Relaxed structures: In0.5Al0.5As/In0.25Ga0.75Sb on InAs(110)

Each layer is strained to the substrate's lattice, and an alloy is one quasirandom cell.

Bulk In0.25Ga0.75Sb, strained in its (110) plane (12 Ga, 4 In and 16 Sb atoms), relaxed in r2SCAN+rVV10:
32
Lattice="8.6069 0 0 0 12.172 0 0 0 8.9107" pbc="T T T"
Sb 2.151 4.622 1.021
Sb 6.457 4.602 1.009
Sb 2.236 10.613 1.008
In 8.584 0.007 1.068
Ga 4.316 6.121 1.062
Ga 8.595 6.128 1.066
Sb 6.375 10.525 1.11
Ga 4.329 12.156 1.058
Sb 4.304 1.333 3.334
Sb 4.378 7.49 3.347
Sb 8.525 7.515 3.341
Sb 0.001 1.417 3.448
In 2.177 3.089 3.353
In 6.432 3.09 3.353
In 2.161 9.138 3.361
Ga 6.435 9.105 3.365
Ga 4.315 6.132 5.61
Ga 8.594 6.132 5.615
Sb 6.452 10.605 5.589
Ga 4.323 12.162 5.616
Ga 8.585 12.159 5.637
Sb 2.165 4.649 5.655
Sb 6.442 4.63 5.668
Sb 2.151 10.69 5.679
Sb 8.595 1.614 7.711
Sb 4.321 1.528 7.794
Ga 2.175 3.084 7.776
Ga 6.435 3.086 7.777
Sb 0 7.641 7.797
Sb 4.305 7.615 7.781
Ga 2.168 9.122 7.779
Ga 6.441 9.124 7.786

A superlattice of the two layers (16 Al, 32 As, 24 Ga, 24 In and 32 Sb atoms), relaxed in r2SCAN:
128
Lattice="8.6069 0 0 0 12.172 0 0 0 34.0784" pbc="T T T"
As 6.453 4.441 0.982
As 2.152 4.465 0.953
In 4.318 5.999 1.028
In 8.59 6.002 0.974
As 2.251 10.641 0.959
As 6.353 10.559 1.043
Al 4.32 12.028 1.039
In 8.587 12.046 1.033
As 8.5 7.676 3.022
As 4.304 1.248 3.09
In 2.191 2.881 3.06
In 6.422 2.873 3.107
In 2.184 9.071 3.092
Al 6.427 9.082 3.07
As 0.004 1.369 3.199
As 4.418 7.57 3.165
As 2.263 4.641 5.047
Al 4.335 6.062 5.127
In 8.571 6.053 5.11
As 6.455 10.593 5.084
Al 4.332 12.022 5.138
Al 8.575 12.041 5.14
As 6.337 4.525 5.193
As 2.149 10.706 5.195
As 8.494 1.474 7.02
As 4.304 7.671 7.025
As 4.417 1.362 7.124
In 2.184 2.905 7.054
Al 6.422 2.911 7.079
As 0.002 7.782 7.122
Al 2.182 9.103 7.084
Al 6.428 9.087 7.084
As 6.454 4.403 9.042
As 2.263 10.601 9.039
As 2.148 4.514 9.137
In 4.336 6.036 9.134
In 8.569 6.045 9.133
As 6.341 10.49 9.143
Al 4.336 12.016 9.118
In 8.574 12.014 9.116
As 4.305 1.228 11.188
In 2.191 2.879 11.201
In 6.423 2.866 11.191
As 8.495 7.678 11.216
In 2.183 9.085 11.206
Al 6.426 9.088 11.211
As 0.006 1.342 11.289
As 4.419 7.575 11.305
As 2.266 4.635 13.179
As 6.456 10.596 13.218
As 6.336 4.526 13.263
Al 4.332 6.041 13.252
In 8.577 6.025 13.284
As 2.149 10.696 13.324
Al 4.33 12.022 13.261
Al 8.579 12.042 13.263
As 8.5 1.544 15.092
Al 6.424 2.934 15.139
As 4.418 1.423 15.209
In 2.191 2.944 15.203
As 4.308 7.624 15.181
Al 2.183 9.033 15.164
Al 6.43 9.023 15.162
As 0.001 7.736 15.318
Sb 6.459 4.639 17.209
Ga 4.342 6.231 17.247
Sb 2.246 10.658 17.243
Ga 4.357 0.029 17.271
In 8.562 0.048 17.256
Sb 2.147 4.758 17.349
Ga 8.566 6.249 17.299
Sb 6.37 10.521 17.369
Sb 4.313 1.411 19.544
Sb 0 1.483 19.641
In 2.179 3.168 19.636
In 6.437 3.182 19.592
Sb 4.381 7.558 19.575
Sb 8.518 7.585 19.606
In 2.16 9.214 19.616
Ga 6.433 9.176 19.657
Ga 4.321 0.075 21.839
Ga 4.314 6.2 21.843
Ga 8.588 0.069 21.851
Sb 2.166 4.711 21.943
Sb 6.443 4.696 21.925
Ga 8.597 6.197 21.869
Sb 6.451 10.694 21.852
Sb 2.153 10.768 21.929
Sb 8.595 1.679 23.945
Sb 4.32 1.593 24.035
Ga 6.434 3.15 24.036
Sb 4.306 7.694 24.011
Sb 8.606 7.724 24.033
Ga 2.17 9.206 24.038
Ga 6.439 9.21 24.047
Ga 2.175 3.145 24.057
Ga 4.33 0.055 26.217
In 8.582 0.084 26.224
Sb 2.149 4.694 26.199
Sb 6.456 4.67 26.178
Ga 4.316 6.191 26.195
Ga 8.592 6.199 26.196
Sb 2.235 10.684 26.19
Sb 6.375 10.597 26.291
Sb 4.305 1.422 28.485
In 2.179 3.179 28.546
In 6.429 3.183 28.55
Sb 4.377 7.543 28.487
Sb 8.522 7.574 28.467
In 2.161 9.197 28.544
Ga 6.432 9.163 28.543
Sb 0 1.508 28.599
Ga 8.593 6.208 30.736
Ga 4.323 0.07 30.753
Ga 8.579 0.059 30.77
Ga 4.316 6.202 30.756
Sb 6.446 10.679 30.76
Sb 2.152 10.771 30.85
Sb 2.161 4.709 30.873
Sb 6.445 4.688 30.899
Sb 8.593 1.608 32.9
Sb 4.302 7.729 32.891
Sb 0.003 7.766 32.871
Sb 4.317 1.526 32.977
Ga 2.173 3.106 32.988
Ga 6.433 3.108 33.014
Ga 2.174 9.266 33.008
Ga 6.434 9.257 33.012
